Relaxed structures: I-42d CuInTe2(110) on I-42d CuGaTe2(110)

1 cell of CuInTe2(110) on 1 of CuGaTe2(110), with [1-11] along [1-11]; the film is strained by −3.3% and −3.5% in the plane and +3.2% along its normal. The learned potential PET-MAD placed the film on the substrate, for up to three pairs of terminations. DFT then relaxed up to 6 Å on each side of the interface, with the rest of the substrate held and the rest of the film rigid, and the same atoms of each slab alone.

The interface (22 Cu, 11 Ga, 11 In and 44 Te atoms), relaxed in r2SCAN+rVV10:
88
Lattice="7.338 0 0 -2.427 6.925 0 0 0 60.48" pbc="T T F"
Te 2.336 6.11 6.882
Te -0.088 2.702 7.164
Ga 6.858 0.208 7.826
Cu 2.103 3.822 7.856
Cu 1.431 6.836 9.177
Te 3.663 2.519 9.328
Ga 6.097 3.525 9.362
Te -1.1 6.148 9.42
Te 2.49 6.083 11.411
Cu 0 0.014 11.471
Te -0.034 2.576 11.526
Ga 2.457 3.441 11.475
Te -1.235 6.019 13.55
Ga 3.669 0 13.599
Te 3.704 2.637 13.648
Cu -1.214 3.462 13.599
Ga 0 0 15.721
Te 0.035 2.637 15.672
Cu 2.455 3.462 15.721
Te 2.434 6.019 15.77
Cu 3.669 0 17.843
Te 3.648 2.557 17.795
Ga -1.214 3.462 17.843
Te -1.178 6.099 17.892
Te 2.491 6.099 19.917
Cu 0 0 19.966
Te -0.021 2.557 20.015
Ga 2.455 3.462 19.966
Te -1.235 6.019 22.039
Ga 3.669 0 22.088
Te 3.704 2.637 22.137
Cu -1.214 3.462 22.088
Ga 7.336 0.001 24.206
Te 0.034 2.638 24.168
Cu 2.46 3.45 24.219
Te 2.439 6.01 24.246
Cu 3.663 0.006 26.292
Te 3.648 2.555 26.304
Ga -1.213 3.464 26.345
Te -1.169 6.102 26.369
Te 2.509 6.09 28.331
Cu -0.008 0.02 28.407
Te -0.029 2.563 28.529
Ga 2.45 3.474 28.474
Te -1.361 5.994 30.513
Cu 6.109 3.46 30.593
In 3.666 0.005 30.669
Te 3.661 2.785 30.712
Te -0.001 2.768 32.723
Cu 2.434 3.474 32.843
In 7.333 0.003 32.911
Te 2.304 5.998 33.07
Te 3.503 2.55 34.974
In 6.118 3.459 35.143
Cu 3.644 0.032 35.158
Te -1.198 6.226 35.313
Te 2.466 6.235 37.247
Cu 7.319 0.015 37.401
In 2.448 3.466 37.405
Te -0.16 2.534 37.561
Te -1.374 6 39.514
In 3.664 0.001 39.668
Cu 6.104 3.48 39.668
Te 3.68 2.77 39.824
Te 0.01 2.772 41.777
In 7.33 0.004 41.936
Cu 2.436 3.478 41.931
Te 2.296 5.996 42.091
Te 3.509 2.537 44.044
Cu 3.648 0.018 44.198
In 6.12 3.464 44.198
Te -1.202 6.232 44.354
Te 2.466 6.235 46.307
Cu 7.319 0.015 46.461
In 2.448 3.466 46.466
Te -0.16 2.534 46.621
Te -1.374 6 48.574
Cu 6.09 3.471 48.716
In 1.242 6.896 48.714
Te 3.661 2.742 48.918
Te 0.108 2.829 50.774
In -0.006 0.083 50.974
Te 2.332 5.945 51.092
Cu 2.655 3.36 51.239
In 5.488 3.648 52.546
Cu 3.207 0.298 52.574
Te -1.377 6.228 53.436
Te 3.27 2.562 53.598

The strained slab of I-42d CuInTe2(110) alone (11 Cu, 11 In and 22 Te atoms), relaxed in r2SCAN+rVV10:
44
Lattice="7.338 0 0 -2.427 6.925 0 0 0 38.4" pbc="T T F"
Te 3.577 2.991 7.546
Te -1.413 6.178 7.699
Cu 5.696 3.814 8.539
In 3.309 0.532 8.558
Cu 2.588 3.325 9.881
Te 0.046 2.757 10.029
In 4.821 6.901 10.151
Te 2.256 5.891 10.371
Te 3.524 2.575 12.203
Cu 3.633 0.041 12.43
In -1.192 3.481 12.418
Te -1.226 6.25 12.56
Te 2.466 6.235 14.511
Cu 7.319 0.015 14.665
In 2.448 3.466 14.67
Te -0.16 2.534 14.825
Te -1.374 6 16.778
In 3.664 0.001 16.933
Cu 6.104 3.48 16.933
Te 3.68 2.77 17.089
Te 0.01 2.772 19.041
In 7.33 0.004 19.2
Cu 2.436 3.478 19.196
Te 2.296 5.996 19.356
Te 3.509 2.537 21.308
Cu 3.648 0.018 21.463
In 6.12 3.464 21.463
Te -1.202 6.232 21.619
Te 2.466 6.235 23.572
Cu 7.319 0.015 23.726
In 2.448 3.466 23.73
Te -0.16 2.534 23.886
Te -1.374 6 25.839
Cu 6.09 3.471 25.981
In 1.242 6.896 25.979
Te 3.661 2.742 26.182
Te 0.108 2.829 28.038
In -0.006 0.083 28.238
Te 2.332 5.945 28.357
Cu 2.655 3.36 28.503
Cu 3.207 0.298 29.839
In 5.488 3.648 29.811
Te -1.377 6.228 30.701
Te 3.27 2.562 30.863
